Relaxed surfaces of CsMgAlS3 (C2221)

Miller indices refer to the conventional cell with roughly a = 9.6 Å, b = 11.7 Å, c = 6.0 Å. A slab's termination, or an adsorbate's site, needn't be the most stable one. Unless it was free, the lattice is the bulk crystal's, which may come from another functional.

A (110) slab (4 Al, 4 Cs, 4 Mg and 12 S atoms), relaxed in r2SCAN+rVV10:
24
Lattice="5.9046 0 0 0 7.5751 0 0 0 29.5983" pbc="T T F"
S 1.703 0.572 8.155
Cs 1.479 4.536 8.719
Mg 5.891 1.002 9.7
Al 2.952 0.905 9.91
S 4.243 2.679 9.965
S 4.426 6.621 10.286
S 1.46 0.903 11.777
S 1.29 4.865 12.237
Al 0.002 6.643 12.169
Mg 2.947 6.541 12.328
Cs 4.413 2.949 13.552
S 4.627 6.937 13.924
S 1.674 1.861 15.674
Cs 1.461 5.849 16.046
Mg 5.899 2.256 17.271
Al 2.954 2.154 17.429
S 4.243 3.932 17.361
S 4.413 0.32 17.821
S 1.474 2.177 19.312
S 1.291 6.119 19.633
Al 0 0.318 19.689
Mg 2.939 0.221 19.898
Cs 4.431 4.262 20.88
S 4.655 0.651 21.444

A (021) slab (12 Al, 12 Cs, 12 Mg and 36 S atoms), relaxed in r2SCAN+rVV10 with the first 28 atoms held:
72
Lattice="9.6045 0 0 0.416 16.8689 0 0 0 28.7631" pbc="T T F"
Al 2.561 0.178 12.318
Mg 5.985 5.942 12.318
Al 7.572 8.613 12.318
Mg 1.391 14.376 12.318
S 8.446 6.394 12.501
S 3.852 14.828 12.501
Cs 2.257 4.364 12.66
Cs 7.268 12.799 12.66
S 3.139 1.191 14.175
S 8.149 9.626 14.175
S 8.894 3.071 14.319
S 4.3 11.506 14.319
S 5.703 4.967 14.444
Al 7.894 5.022 14.382
Mg 9.481 7.693 14.382
S 1.108 13.402 14.444
Al 3.3 13.456 14.382
Mg 4.886 16.127 14.382
S 2.21 7.448 14.588
S 7.22 15.883 14.588
Cs 5.419 8.192 16.103
Cs 0.825 16.626 16.103
S 8.835 6.163 16.262
S 4.24 14.597 16.262
Mg 9.615 3.785 16.445
Al 1.597 6.457 16.445
Mg 5.021 12.22 16.445
Al 6.607 14.891 16.445
S 5.473 7.978 8.2
S 0.814 16.553 8.161
Mg 3.451 9.272 8.66
Al 8.223 0.875 8.785
Cs 8.591 6.42 8.926
Cs 3.943 14.558 8.93
S 8.83 2.823 9.413
S 4.29 11.28 9.523
S 7.382 16.227 9.716
Mg 1.179 1.375 9.837
S 2.337 7.501 9.823
Mg 6.092 9.728 9.835
Al 4.483 6.916 9.922
Al 9.525 15.454 9.985
S 0.505 13.418 10.336
S 5.151 4.882 10.393
S 3.392 1.124 10.509
S 8.363 9.62 10.531
S 5.315 8.255 11.934
S 0.701 16.752 11.886
Cs 6.407 1.965 12.132
Cs 1.94 10.243 12.074
Cs 5.881 2.211 16.627
Cs 1.19 10.774 16.688
S 7.388 12.756 16.824
S 2.412 4.299 16.881
S 2.08 7.634 18.247
S 7.053 16.081 18.237
S 9.156 2.561 18.419
S 4.552 10.956 18.378
Al 1.624 3.007 18.786
Al 6.651 11.377 18.83
Mg 3.321 5.784 18.909
S 8.226 9.797 18.935
Mg 8.287 14.172 18.94
S 3.307 1.48 19.05
S 0.923 13.38 19.192
S 5.512 4.734 19.373
Cs 8.663 6.449 19.81
Cs 4.082 14.442 19.857
Al 4.058 3.291 19.987
Mg 9.225 11.656 20.079
S 2.176 4.325 20.597
S 7.096 12.743 20.566

A (010) slab (4 Al, 4 Cs, 4 Mg and 12 S atoms), relaxed in r2SCAN+rVV10:
24
Lattice="5.9046 0 0 0 9.8103 0 0 0 25.9974" pbc="T T F"
Cs 4.428 0 8.436
S 1.287 2.196 8.79
S 1.666 7.614 8.79
S 4.428 4.905 8.884
Mg 2.942 3.281 10.062
Al 0.002 3.436 10.063
Al 2.95 6.374 10.063
Mg 0.01 6.529 10.062
S 1.476 4.905 11.254
S 4.605 2.28 11.406
S 4.252 7.531 11.406
Cs 1.476 0 12.086
Cs 4.428 4.905 13.911
S 1.652 2.626 14.591
S 1.3 7.185 14.591
S 4.428 0 14.743
Al 2.954 1.469 15.934
Mg 5.894 1.624 15.936
Mg 2.963 8.186 15.936
Al 5.903 8.342 15.934
S 1.476 0 17.114
S 4.239 2.709 17.208
S 4.618 7.101 17.208
Cs 1.476 4.905 17.562

A (001) slab (8 Al, 8 Cs, 8 Mg and 24 S atoms), relaxed in r2SCAN+rVV10 with the first 20 atoms held:
48
Lattice="9.8103 0 0 0 11.5451 0 0 0 28.1892" pbc="T T F"
S 2.627 1.342 12.426
S 7.532 7.115 12.426
Cs 0 3.85 12.618
S 4.905 4.586 12.618
Cs 4.905 9.623 12.618
S 0 10.359 12.618
S 7.183 1.342 12.811
S 2.278 7.115 12.811
Mg 1.645 0 14.095
Al 8.349 0 14.095
Al 3.444 5.773 14.095
Mg 6.551 5.773 14.095
S 2.278 4.43 15.378
S 7.183 10.203 15.378
S 0 1.186 15.571
Cs 4.905 1.922 15.571
S 4.905 6.959 15.571
Cs 0 7.695 15.571
S 7.532 4.43 15.763
S 2.627 10.203 15.763
Mg 4.811 5.487 8.623
Al 9.763 11.084 8.907
S 7.821 10.196 9.04
S 2.704 4.573 9.134
S 6.925 4.644 9.45
S 1.914 10.284 9.455
Cs 9.721 7.138 9.682
S 9.752 1.505 9.918
Cs 4.833 1.914 9.919
S 4.862 7.454 9.996
Mg 3.254 5.909 11.022
Mg 8.097 0.034 11.078
Al 6.232 6.012 11.057
Al 1.334 0.16 11.154
Al 6.239 5.612 17.035
Mg 3.192 5.739 17.111
Al 1.327 11.305 17.132
Mg 8.159 11.408 17.167
S 9.768 9.864 18.193
Cs 9.738 3.859 18.271
S 4.846 4.268 18.271
Cs 4.815 10.18 18.507
S 2.02 1.128 18.739
S 6.819 7.034 18.734
S 7.609 1.2 19.055
S 2.916 7.122 19.15
Al 4.858 6.234 19.282
Mg 9.716 0.285 19.566

A (310) slab (8 Al, 8 Cs, 8 Mg and 24 S atoms), relaxed in r2SCAN+rVV10 with the first 22 atoms held:
48
Lattice="5.9046 0 0 0 17.9989 0 0 0 31.6063" pbc="T T F"
Al 2.952 11.506 12.824
Cs 1.476 7.404 13.181
S 1.284 15.991 13.246
S 4.428 9.967 13.907
S 4.621 0.575 13.977
S 1.669 3.642 14.483
S 1.476 12.25 14.553
S 4.236 6.225 15.214
Cs 4.428 14.812 15.279
Al 0 10.71 15.636
Mg 0 4.666 15.793
Mg 2.952 10.66 15.813
Al 2.952 4.616 15.97
Cs 1.476 0.513 16.327
S 1.284 9.101 16.392
S 4.428 3.076 17.053
S 4.621 11.684 17.124
S 1.669 14.75 17.629
S 1.476 5.359 17.7
Cs 4.428 7.922 18.426
S 4.236 17.333 18.361
Al 0 3.819 18.783
S 1.718 17.256 8.308
S 4.201 2.083 9.104
Mg 0.004 0.478 9.351
Al 2.956 0.395 9.673
Cs 1.469 14.32 10.131
S 4.456 16.848 10.767
S 1.457 1.149 11.421
S 1.694 10.45 11.39
S 4.228 13.141 12.137
Cs 4.474 3.457 12.209
Al 0.002 17.606 12.456
Mg 5.899 11.545 12.591
Mg 2.954 17.544 12.643
Mg 2.947 3.781 19.015
Mg 0.002 15.78 18.963
Al 2.955 15.719 19.15
Cs 1.522 11.868 19.397
S 1.276 2.184 19.469
S 4.646 4.876 20.216
S 4.41 14.176 20.186
S 1.504 16.476 20.839
Cs 4.422 1.005 21.476
Al 0.004 14.93 21.934
Mg 2.956 14.847 22.255
S 1.249 13.243 22.502
S 4.67 16.068 23.298

A (100) slab (6 Al, 6 Cs, 6 Mg and 18 S atoms), relaxed in r2SCAN+rVV10:
36
Lattice="5.9046 0 0 0 11.5451 0 0 0 31.4449" pbc="T T F"
S 4.193 1.469 8.369
S 1.711 10.077 8.369
Mg 0 0 9.03
Al 2.952 0 9.367
S 1.448 1.196 10.849
S 4.456 10.349 10.849
Cs 4.476 3.681 10.969
Cs 1.429 7.864 10.969
Al 0 0 12.27
Mg 2.952 0 12.451
S 1.663 4.447 13.075
S 4.241 7.099 13.075
S 4.614 1.307 13.496
S 1.29 10.238 13.496
Mg 0 5.773 14.087
Al 2.952 5.773 14.254
Cs 1.476 1.866 15.722
S 4.428 4.59 15.722
S 1.476 6.955 15.722
Cs 4.428 9.679 15.722
Al 0 5.773 17.191
Mg 2.952 5.773 17.358
S 4.243 1.307 17.948
S 1.662 10.238 17.948
S 1.289 4.447 18.37
S 4.616 7.099 18.37
Mg 0 0 18.994
Al 2.952 0 19.175
Cs 4.381 3.681 20.476
Cs 1.523 7.864 20.476
S 1.504 1.196 20.596
S 4.401 10.349 20.596
Al 0 0 22.078
Mg 2.952 0 22.415
S 4.664 1.469 23.076
S 1.241 10.077 23.076
